Relaxed structures: AlAs0.875Sb0.125/In0.4375Al0.375Ga0.1875As on GaAs0.4375Sb0.5625(110)

Each layer is strained to the substrate's lattice, and an alloy is one quasirandom cell.

Bulk AlAs0.875Sb0.125, strained in its (110) plane (16 Al, 14 As and 2 Sb atoms), relaxed in r2SCAN+rVV10:
32
Lattice="8.3566 0 0 0 11.818 0 0 0 7.9729" pbc="T T T"
As 2.073 4.48 1.017
As 6.285 4.475 1.015
Al 0.016 5.893 1.013
Al 4.162 5.875 0.998
As 2.074 10.329 1.012
As 6.287 10.323 1.015
Al 0.007 11.804 1.004
Al 4.179 11.714 1.085
Al 6.282 8.739 2.904
As 0.018 1.522 2.972
As 4.161 1.519 2.962
Al 6.273 2.945 2.989
Al 2.085 2.963 2.972
As 0.017 7.377 2.976
As 4.161 7.374 2.976
Al 2.071 8.825 2.984
Al 4.071 11.797 4.881
Al 0.094 0.071 4.981
As 2.073 4.475 4.964
As 6.286 4.476 4.964
Al 0.002 5.912 4.967
Al 4.178 5.894 4.983
As 2.063 10.326 4.968
Sb 6.282 10.341 4.974
As 0.02 1.523 6.998
Sb 4.166 1.524 6.991
Al 1.997 3.045 6.992
Al 6.366 3.024 6.975
As 0.016 7.373 6.991
As 4.161 7.373 6.992
Al 2.088 8.843 6.983
Al 6.267 8.758 7.07

Bulk In0.4375Al0.375Ga0.1875As, strained in its (110) plane (6 Al, 16 As, 3 Ga and 7 In atoms), relaxed in r2SCAN+rVV10:
32
Lattice="8.3566 0 0 0 11.818 0 0 0 8.2003" pbc="T T T"
As 2.087 4.351 0.929
Al 4.227 0.012 1.004
In 8.301 0.015 1.001
As 6.266 4.213 1.029
In 4.231 5.87 1.013
In 8.3 5.873 1.014
As 6.155 10.271 1.013
As 2.195 10.466 1.025
As 4.288 1.369 3.075
In 2.125 2.894 3.109
Ga 6.234 2.884 3.112
As 8.26 7.485 3.076
In 2.122 8.906 3.111
Ga 6.233 8.903 3.11
As 8.251 1.48 3.179
As 4.275 7.372 3.18
Al 4.22 0.018 5.144
Al 8.308 0.026 5.145
As 6.157 4.327 5.13
Al 4.231 5.878 5.137
In 8.305 5.873 5.138
As 6.262 10.381 5.141
As 2.085 10.579 5.122
As 2.198 4.466 5.221
As 8.352 1.572 7.064
Al 2.125 2.911 7.14
Al 6.242 2.888 7.147
As 4.288 7.39 7.068
In 2.125 8.909 7.137
Ga 6.235 8.902 7.143
As 4.194 1.462 7.173
As 8.254 7.505 7.176

A superlattice of the two layers (44 Al, 60 As, 6 Ga, 14 In and 4 Sb atoms), relaxed in r2SCAN:
128
Lattice="8.3566 0 0 0 11.818 0 0 0 32.3464" pbc="T T T"
As 2.09 4.458 0.939
As 6.261 10.392 0.938
Al 4.188 0.027 0.978
Al 8.348 0.027 1.002
As 6.266 4.429 0.972
Al 4.187 5.864 0.976
Al 8.348 5.858 0.995
As 2.096 10.474 1.109
Al 6.277 8.766 2.816
As 4.166 1.575 2.912
Al 2.086 3.006 2.943
As 0.021 7.396 2.927
As 4.159 7.396 2.929
As 0.014 1.569 2.958
Al 6.272 2.976 2.984
Al 2.08 8.862 2.975
Al 4.07 0.004 4.817
Al 0.097 0.098 4.946
As 2.073 4.52 4.93
As 6.289 4.524 4.939
Al 4.18 5.933 4.947
Al 0.003 5.959 4.938
Sb 6.285 10.363 4.905
As 2.064 10.352 4.958
Sb 4.17 1.552 6.938
Al 1.999 3.077 6.949
Al 6.368 3.058 6.94
As 0.02 1.556 6.955
As 0.018 7.415 6.958
As 4.163 7.412 6.952
Al 6.268 8.797 7.026
Al 2.091 8.877 6.963
Al 0.007 0.021 8.93
As 2.077 4.515 8.946
Al 0.015 5.925 8.94
Al 4.167 5.909 8.922
As 2.076 10.37 8.95
As 6.285 4.507 8.953
As 6.288 10.359 8.956
Al 4.182 11.754 9.024
As 0.019 1.565 10.884
As 4.164 1.56 10.91
Al 2.088 3 10.904
Al 6.275 2.983 10.932
As 0.019 7.408 10.897
As 4.165 7.409 10.893
Al 6.285 8.776 10.855
Al 2.074 8.854 10.905
Al 4.067 0.017 12.831
Al 0.101 0.103 12.875
As 2.082 4.508 12.899
As 6.283 4.513 12.915
Al 0.005 5.942 12.886
Al 4.18 5.919 12.886
As 2.066 10.369 12.87
Sb 6.283 10.392 12.934
As 0.025 1.592 14.839
As 4.165 7.436 14.839
As 0.015 7.471 14.841
Al 6.357 3.011 14.895
Al 2.013 3.058 14.915
Al 2.106 8.879 14.865
Sb 4.17 1.515 14.985
Al 6.252 8.782 15.019
As 2.172 10.312 16.863
In 8.319 11.781 16.944
As 6.287 4.262 17.01
As 2.065 4.386 16.958
In 4.211 5.883 16.978
In 8.318 5.927 16.98
As 6.182 10.188 17.05
Al 4.211 11.688 17.063
As 4.28 1.312 19.075
As 8.252 1.428 19.132
In 2.122 2.847 19.081
Ga 6.233 2.846 19.056
As 8.254 7.466 19.084
In 2.115 8.871 19.055
As 4.276 7.348 19.173
Ga 6.237 8.875 19.151
As 6.152 4.275 21.095
Al 4.229 5.836 21.117
In 8.305 5.818 21.116
As 2.087 10.547 21.074
Al 8.309 11.816 21.125
As 2.201 4.417 21.199
As 6.26 10.36 21.158
Al 4.217 11.811 21.153
As 8.352 1.538 23.052
Al 2.121 2.88 23.13
Al 6.24 2.852 23.126
As 4.287 7.349 23.053
In 2.122 8.872 23.099
Ga 6.235 8.863 23.136
As 4.189 1.434 23.173
As 8.252 7.459 23.153
As 2.083 4.318 25.118
As 6.265 4.181 25.207
In 4.226 5.838 25.209
In 8.299 5.843 25.208
As 6.153 10.237 25.196
As 2.193 10.422 25.202
Al 4.222 11.79 25.188
In 8.302 11.797 25.195
As 4.284 1.328 27.252
Ga 6.231 2.845 27.286
In 2.122 2.858 27.295
As 8.257 7.456 27.275
In 2.12 8.877 27.305
Ga 6.23 8.872 27.284
As 8.25 1.439 27.386
As 4.273 7.338 27.383
As 6.159 4.292 29.297
In 8.301 5.845 29.339
As 6.264 10.336 29.309
As 2.085 10.533 29.339
Al 4.22 11.806 29.322
As 2.192 4.438 29.398
Al 4.231 5.853 29.352
Al 8.308 11.815 29.368
As 4.184 1.476 31.313
As 8.35 1.506 31.344
Al 2.108 2.912 31.336
Al 6.25 2.901 31.342
As 4.287 7.331 31.333
Ga 6.256 8.872 31.314
As 8.257 7.409 31.439
In 2.11 8.863 31.368
